Relaxed point defects in CuOLi (I4/mmm)

Each is one defect in a periodic cell, named by the atoms that it adds and removes. Nearby atoms may have rearranged, and its site needn't be the most stable one. Unless it was free, the lattice is the bulk crystal's, which may come from another functional.

One Cu vacancy (Cu79Li80O80, charge -1), relaxed in r2SCAN:
239
Lattice="-12.5904 -4.1968 -5.7347 4.1968 12.5904 -5.7347 4.1968 -4.1968 -13.3809" pbc="T T T"
Li -5.441 -0.003 -21.027
Li -2.962 0 -21.028
O -4.204 1.589 -21.023
Cu -5.54 2.857 -21.025
Cu -2.866 2.858 -21.02
Li -0.012 2.963 -21.028
O -1.6 4.195 -21.025
Li -0.011 5.428 -21.035
Cu -2.865 5.532 -20.999
Li -7.2 -4.349 -19.116
Cu -7.061 -1.35 -19.114
Li -4.203 -1.241 -19.116
O -5.795 -0.005 -19.114
O -2.608 0 -19.114
Li -4.204 1.236 -19.115
Cu -1.342 1.339 -19.114
Cu 1.333 1.337 -19.115
O -0.004 2.606 -19.114
Li -1.244 4.196 -19.119
Li 1.238 4.197 -19.118
O -0.002 5.787 -19.117
Cu 1.336 7.055 -19.118
Li 4.211 7.161 -19.118
Li -8.383 -5.512 -17.262
O -4.206 -6.795 -17.197
Cu -2.859 -5.539 -17.212
O -6.798 -4.205 -17.198
O -1.594 -4.197 -17.208
Cu -5.544 -2.856 -17.211
Cu -2.864 -2.861 -17.208
O -4.201 -1.59 -17.207
Li -5.443 -0.007 -17.206
Li -2.963 -0.004 -17.204
O -4.202 1.59 -17.203
O 4.195 1.593 -17.205
Cu -5.538 2.859 -17.203
Cu -2.865 2.858 -17.207
Cu 2.858 2.86 -17.206
Cu 5.531 2.859 -17.203
Li -0.005 2.96 -17.207
O -6.808 4.193 -17.204
O -1.599 4.198 -17.209
O 1.588 4.198 -17.206
O 6.798 4.197 -17.201
Li -0.004 5.438 -17.207
Cu -5.541 5.532 -17.204
Cu -2.868 5.533 -17.209
Cu 2.855 5.535 -17.206
Cu 5.53 5.533 -17.203
O -4.205 6.801 -17.208
O 4.193 6.801 -17.204
Li 5.451 8.403 -17.212
Cu -5.493 -5.492 -17.131
O -8.4 -5.794 -15.292
Li -7.166 -4.21 -15.301
Li -1.237 -4.196 -15.295
Li 1.252 -4.187 -15.287
O -8.395 -2.609 -15.29
O -0.009 -2.608 -15.297
Cu -7.06 -1.344 -15.294
Cu -1.343 -1.339 -15.294
Cu 1.326 -1.332 -15.313
Li -4.202 -1.246 -15.295
O -5.794 -0.003 -15.293
O -2.614 -0.002 -15.292
O 2.576 0.019 -15.325
Li -4.204 1.236 -15.292
Li 4.19 1.201 -15.282
Cu -7.064 1.332 -15.293
Cu -1.352 1.341 -15.296
Cu 1.315 1.344 -15.317
O -0.019 2.613 -15.3
Li -7.159 4.198 -15.291
Li -1.246 4.197 -15.295
Li 1.233 4.194 -15.294
O -0.008 5.789 -15.295
Cu -7.062 7.051 -15.298
Cu -1.344 7.06 -15.297
Cu 1.33 7.054 -15.295
Li -4.212 7.159 -15.293
Li 4.195 7.152 -15.295
O 2.598 8.391 -15.291
O 5.781 8.389 -15.291
Li 4.207 -1.314 -15.234
Cu -5.538 -5.536 -13.384
Li -8.399 -5.441 -13.383
O -6.809 -4.201 -13.382
O -1.593 -4.197 -13.382
O 1.596 -4.195 -13.383
Li -8.398 -2.96 -13.382
Li 0.024 -2.952 -13.382
Cu -5.539 -2.866 -13.383
Cu -2.862 -2.862 -13.381
Cu 2.871 -2.844 -13.381
O -4.203 -1.596 -13.382
O 4.101 -1.542 -13.381
Li -5.445 -0.004 -13.381
Li -2.963 -0.005 -13.382
Li 2.931 -0.032 -13.38
O -4.205 1.585 -13.38
O 4.189 1.59 -13.38
Cu -2.861 2.847 -13.382
Cu -5.54 2.857 -13.383
Cu 2.86 2.859 -13.382
Li -8.397 2.965 -13.379
Li -0.002 2.953 -13.383
O -6.809 4.191 -13.385
O -1.591 4.183 -13.382
O 1.586 4.195 -13.383
Li -0.009 5.432 -13.381
Cu -5.534 5.525 -13.407
Cu -2.86 5.516 -13.405
Cu 2.852 5.532 -13.382
Cu 5.529 5.529 -13.38
O -4.185 6.778 -13.416
O 4.192 6.798 -13.381
Li -3.001 8.391 -13.371
Li 2.951 8.389 -13.381
Li 5.433 8.39 -13.381
Li -9.641 -4.2 -11.469
Li -7.16 -4.198 -11.47
Li -1.235 -4.196 -11.472
O -8.401 -2.609 -11.47
O -0.008 -2.609 -11.465
Cu -9.736 -1.339 -11.468
Cu -7.066 -1.34 -11.468
Cu -1.343 -1.34 -11.468
Li -4.204 -1.244 -11.469
O -5.796 -0.003 -11.469
O -2.614 -0.005 -11.471
Li -4.205 1.237 -11.469
Li 4.19 1.198 -11.48
Cu -7.062 1.337 -11.469
Cu -1.353 1.339 -11.47
O -8.397 2.606 -11.468
O -0.018 2.61 -11.469
Li -7.152 4.223 -11.468
Li -1.248 4.198 -11.468
Li 1.231 4.192 -11.471
O -8.395 5.796 -11.468
O -0.006 5.787 -11.468
Cu -7.045 7.072 -11.469
Li -4.232 7.128 -11.469
Cu -1.341 7.061 -11.469
Cu 1.331 7.053 -11.47
Li 4.189 7.151 -11.47
O -5.741 8.298 -11.469
O -2.61 8.389 -11.47
O 2.598 8.391 -11.469
Li 4.191 9.632 -11.469
Cu 1.33 9.729 -11.47
Cu 1.327 -1.333 -11.447
O 2.577 0.017 -11.435
Cu 1.315 1.342 -11.447
O -9.995 -4.2 -9.559
O -6.81 -4.195 -9.562
Li -8.411 -2.966 -9.551
Li -0.002 -2.959 -9.56
Cu -5.544 -2.859 -9.558
Cu -2.868 -2.864 -9.558
Cu 2.852 -2.862 -9.553
O -4.203 -1.593 -9.558
Li -5.446 -0.002 -9.555
Li -2.964 -0.004 -9.559
Li 2.958 -0.011 -9.559
O -4.202 1.586 -9.559
Cu -2.859 2.847 -9.555
Cu -5.538 2.856 -9.557
Cu 2.859 2.856 -9.556
Li -8.396 2.962 -9.555
Li -0.004 2.955 -9.556
O -6.807 4.19 -9.554
O -1.588 4.182 -9.552
O 1.588 4.192 -9.556
Li -0.007 5.434 -9.557
Li -8.387 5.452 -9.563
Cu 2.854 5.53 -9.556
O 4.19 6.798 -9.559
Li -5.514 8.405 -9.615
Li -2.998 8.391 -9.568
Li 2.952 8.394 -9.556
O 4.189 9.981 -9.56
Cu -5.532 5.525 -9.534
Cu -2.857 5.517 -9.532
O -4.184 6.778 -9.524
O -8.404 -2.598 -7.653
Cu -9.691 -1.293 -7.72
O -10.995 -0.006 -7.653
Li -9.712 -4.186 -7.588
O -0.006 -2.609 -7.646
Cu -7.055 -1.344 -7.64
Cu -1.341 -1.339 -7.648
Cu 1.333 -1.341 -7.647
Li -4.206 -1.243 -7.645
O -5.79 0 -7.643
O -2.609 -0.003 -7.648
O 2.601 -0.004 -7.644
Li -4.204 1.237 -7.647
Cu -9.74 1.341 -7.639
Cu -7.062 1.335 -7.641
Cu -1.342 1.335 -7.644
Cu 1.333 1.332 -7.643
O -8.397 2.605 -7.642
O -0.003 2.601 -7.642
Li -1.241 4.195 -7.643
Li 1.237 4.196 -7.644
O -0.003 5.788 -7.644
Cu -1.339 7.058 -7.644
Cu 1.335 7.055 -7.643
O -2.607 8.395 -7.645
O 2.601 8.393 -7.646
Li 4.202 9.65 -7.638
Cu -1.341 9.731 -7.646
Cu 1.333 9.73 -7.647
O -0.003 10.998 -7.649
Li -8.547 -3.001 -5.734
Cu -5.55 -2.861 -5.736
O -4.204 -1.595 -5.736
Li -5.441 -0.003 -5.734
Li -2.963 -0.004 -5.735
O -4.199 1.592 -5.736
Cu -5.535 2.862 -5.735
Cu -2.861 2.858 -5.735
Li -0.004 2.955 -5.731
O -1.595 4.197 -5.735
O 1.587 4.197 -5.734
Li -0.003 5.438 -5.731
Cu 2.855 5.536 -5.733
Li 2.96 8.411 -5.733
Cu 2.861 11.258 -5.735
Cu 1.331 1.334 -3.852
Cu -1.343 -1.341 -3.826
Li -4.202 -1.241 -3.823
O -2.61 -0.004 -3.826
Li -4.199 1.238 -3.823
Cu -1.343 1.334 -3.828
O -0.005 2.6 -3.823
Li -1.238 4.188 -3.821
Li 1.228 4.188 -3.815
